Relaxed structures from a DFT study of these cases:
- bulk polar (Pca21) Hf0.5Zr0.5O2; ordered alloy, stress-free
- bulk hcp Ru; stress-free
- a shorted capacitor of polar (Pca21) Hf0.5Zr0.5O2 (111) between Ru(0001) electrodes; 6 cation planes thick, ordered alloy, hcp Ru strained to fit the film, abrupt single-domain model

They can include metastable forms, forms that only their symmetry keeps from distorting, and reference structures, such as a clean host or a free molecule. Many lattices were held, and may come from another functional. Learned potentials proposed many of the starting structures, and made any amorphous part.

A periodic stack of film and electrode (12 Hf, 47 O, 42 Ru and 12 Zr atoms), relaxed in r2SCAN+rVV10 with its third lattice vector free:
113
Lattice="-3.4862 6.227 0 -7.2698 0 0 0.7684 -1.305 30.7412" pbc="T T T"
Hf -8.94 3.219 0.148
O -3.514 1.996 0.482
O -9.022 5.388 0.91
O -6.924 2.931 0.955
O -0.632 0.395 1.7
O -4.581 3.764 1.918
O -3.313 -0.001 2.059
O -1.852 3.204 2.249
Hf -3.547 2.044 2.731
O -5.463 1.17 2.77
Zr -7.272 2.096 2.874
Zr -8.658 5.279 2.975
Hf -5.156 5.347 3.065
O -6.93 4.113 3.493
O -1.749 1.216 3.798
O -3.209 5.111 3.87
O -4.09 2.539 4.624
O -8.062 5.849 4.949
O -6.817 2.124 5.06
O -5.339 5.331 5.2
O -8.951 3.303 5.672
Hf -7.003 4.149 5.717
Zr -3.492 4.221 5.818
Zr -1.395 1.172 5.902
Hf -5.148 1.257 6.009
O -6.932 0.007 6.436
O -3.203 1.02 6.823
O -5.213 3.34 6.754
O -7.572 4.647 7.598
O -8.067 1.747 7.886
O -3.028 4.242 8.005
O -5.337 1.227 8.142
O -5.166 5.417 8.622
Hf -7.005 0.045 8.654
Zr -3.492 0.113 8.771
Zr -4.871 3.295 8.865
Hf -8.634 3.375 8.962
O -3.147 2.126 9.393
O -8.707 5.465 9.711
O -6.686 3.141 9.775
O -0.307 0.54 10.534
O -3.033 0.119 10.942
O -4.28 3.859 10.855
O -8.823 3.35 11.094
O -5.164 1.318 11.579
Hf -3.219 2.147 11.609
Zr -6.989 2.227 11.704
Zr -8.366 5.408 11.818
Hf -4.849 5.494 11.921
O -6.613 4.243 12.37
O -1.457 1.346 12.623
O -10.174 5.294 12.728
O -3.719 2.58 13.541
O -4.185 -0.169 13.77
O -6.594 2.202 13.858
O -5.04 5.514 14.076
O -8.655 3.495 14.382
Hf -6.779 4.305 14.567
Zr -1.048 1.308 14.716
Zr -3.253 4.321 14.703
Hf -4.908 1.373 14.836
O -6.582 0.166 15.242
O -5.084 3.421 15.399
Ru -6.193 0.376 17.331
Ru -3.422 1.332 17.288
Ru -1.499 -0.425 17.405
Ru -8.202 2.266 17.369
Ru -5.491 3.181 17.393
Ru -7.575 4.903 17.358
Ru -2.887 4.012 17.455
Ru -3.039 -0.152 19.427
Ru -0.411 0.762 19.407
Ru -5.051 1.615 19.385
Ru -7.097 3.421 19.431
Ru -9.113 5.186 19.45
Ru -2.444 2.506 19.477
Ru -4.463 4.3 19.454
Ru -1.465 -0.438 21.526
Ru -6.122 0.461 21.519
Ru -3.516 1.332 21.524
Ru -8.148 2.231 21.53
Ru -5.539 3.107 21.523
Ru -2.919 4.008 21.536
Ru -7.569 4.894 21.539
Ru -3.008 -0.154 23.653
Ru -0.414 0.74 23.666
Ru -5.06 1.621 23.657
Ru -2.436 2.521 23.679
Ru -7.095 3.389 23.675
Ru -4.466 4.293 23.68
Ru -9.13 5.176 23.664
Ru -3.504 1.337 25.747
Ru -1.473 -0.455 25.804
Ru -6.132 0.447 25.75
Ru -8.178 2.203 25.802
Ru -5.516 3.103 25.778
Ru -2.919 4.007 25.827
Ru -7.556 4.899 25.752
Ru -5.027 1.62 27.747
Ru -5.537 -0.954 27.793
Ru -3.005 -0.18 27.774
Ru -0.398 0.673 27.817
Ru -7.064 3.374 27.752
Ru -2.484 2.507 27.864
Ru -4.538 4.259 27.891
O -7.03 3.128 29.719
O -4.874 -0.247 29.898
O -0.307 0.304 29.865
O -2.51 2.871 29.971
O -4.684 4.025 30.266
Zr -4.419 1.87 30.62
Zr -6.563 4.896 30.649
Hf -2.756 4.873 30.589

A periodic stack of film and electrode (12 Hf, 47 O, 42 Ru and 12 Zr atoms), relaxed in r2SCAN+rVV10 with its third lattice vector free:
113
Lattice="-3.4862 6.227 0 -7.2698 0 0 -1.5277 -2.2065 30.6921" pbc="T T T"
Hf -8.95 3.224 0.149
O -3.459 2.001 0.529
O -8.849 5.32 0.771
O -6.98 3.099 0.922
O -0.535 0.383 1.731
O -4.585 3.754 1.973
O -3.273 0.038 2.112
O -9.122 3.233 2.248
O -5.448 1.19 2.704
Hf -3.514 2.055 2.773
Zr -7.245 2.143 2.881
Zr -8.628 5.311 2.952
Hf -5.124 5.372 3.084
O -6.923 4.139 3.497
O -1.691 1.25 3.802
O -10.436 5.116 3.875
O -4.068 2.539 4.645
O -4.558 -0.351 4.924
O -6.783 2.143 5.042
O -5.314 5.35 5.198
O -8.926 3.317 5.676
Hf -6.987 4.17 5.721
Zr -3.467 4.238 5.829
Zr -1.369 1.194 5.921
Hf -5.128 1.269 6.028
O -6.905 0.026 6.438
O -5.201 3.355 6.749
O -3.183 1.033 6.822
O -7.559 4.67 7.594
O -8.031 1.775 7.881
O -10.276 4.255 7.993
O -5.316 1.241 8.153
O -5.146 5.448 8.578
Hf -6.988 0.057 8.67
Zr -3.474 0.126 8.786
Zr -4.858 3.32 8.864
Hf -8.614 3.396 8.969
O -3.119 2.142 9.386
O -8.697 5.472 9.711
O -6.667 3.17 9.782
O -7.582 0.573 10.538
O -4.22 3.939 10.78
O -3.004 0.115 10.938
O -8.791 3.37 11.107
O -5.147 1.327 11.528
Hf -3.204 2.177 11.582
Zr -6.973 2.231 11.715
Zr -4.842 -0.806 11.827
Hf -1.328 -0.727 11.951
O -6.555 4.249 12.376
O -8.739 1.367 12.657
O -6.652 -0.85 12.753
O -3.894 2.838 13.338
O -4.129 -0.158 13.741
O -6.551 2.211 13.858
O -1.498 -0.696 14.136
O -8.585 3.565 14.361
Hf -6.69 4.301 14.559
Zr -10.46 4.295 14.695
Zr -8.295 1.336 14.758
Hf -4.849 1.402 14.777
O -6.484 0.155 15.348
O -2.927 1.737 15.427
O -5.006 3.417 15.483
Ru -5.885 0.443 17.405
Ru -8.405 -0.365 17.528
Ru -3.088 1.422 17.458
Ru -7.827 2.356 17.504
Ru -5.207 3.257 17.505
Ru -7.267 4.956 17.474
Ru -9.803 4.096 17.558
Ru -2.694 -0.085 19.524
Ru -7.332 0.825 19.531
Ru -4.728 1.691 19.48
Ru -5.292 -0.96 19.559
Ru -9.362 2.582 19.558
Ru -6.767 3.499 19.555
Ru -11.395 4.368 19.555
Ru -8.405 -0.366 21.634
Ru -5.776 0.538 21.632
Ru -3.181 1.409 21.622
Ru -7.815 2.304 21.645
Ru -5.201 3.177 21.63
Ru -3.745 -1.256 21.651
Ru -9.854 4.075 21.652
Ru -5.296 -0.97 23.771
Ru -2.701 -0.075 23.775
Ru -7.337 0.808 23.766
Ru -4.713 1.708 23.783
Ru -9.376 2.576 23.779
Ru -6.745 3.479 23.797
Ru -11.416 4.355 23.77
Ru -8.405 -0.371 25.845
Ru -5.783 0.526 25.849
Ru -3.753 -1.267 25.907
Ru -3.172 1.406 25.907
Ru -7.822 2.291 25.885
Ru -5.196 3.186 25.925
Ru -9.839 4.064 25.859
Ru -7.794 -1.78 27.908
Ru -5.297 -1.006 27.871
Ru -2.655 -0.13 27.925
Ru -7.365 0.814 27.854
Ru -4.746 1.699 27.958
Ru -9.351 2.552 27.952
Ru -6.854 3.431 27.983
O -2.629 -0.636 29.925
O -7.203 -1.039 30.011
O -4.854 1.965 30.04
O -7.007 3.128 30.306
Zr -5.305 -2.129 30.566
Zr -6.716 0.977 30.637
Hf -5.016 3.963 30.56
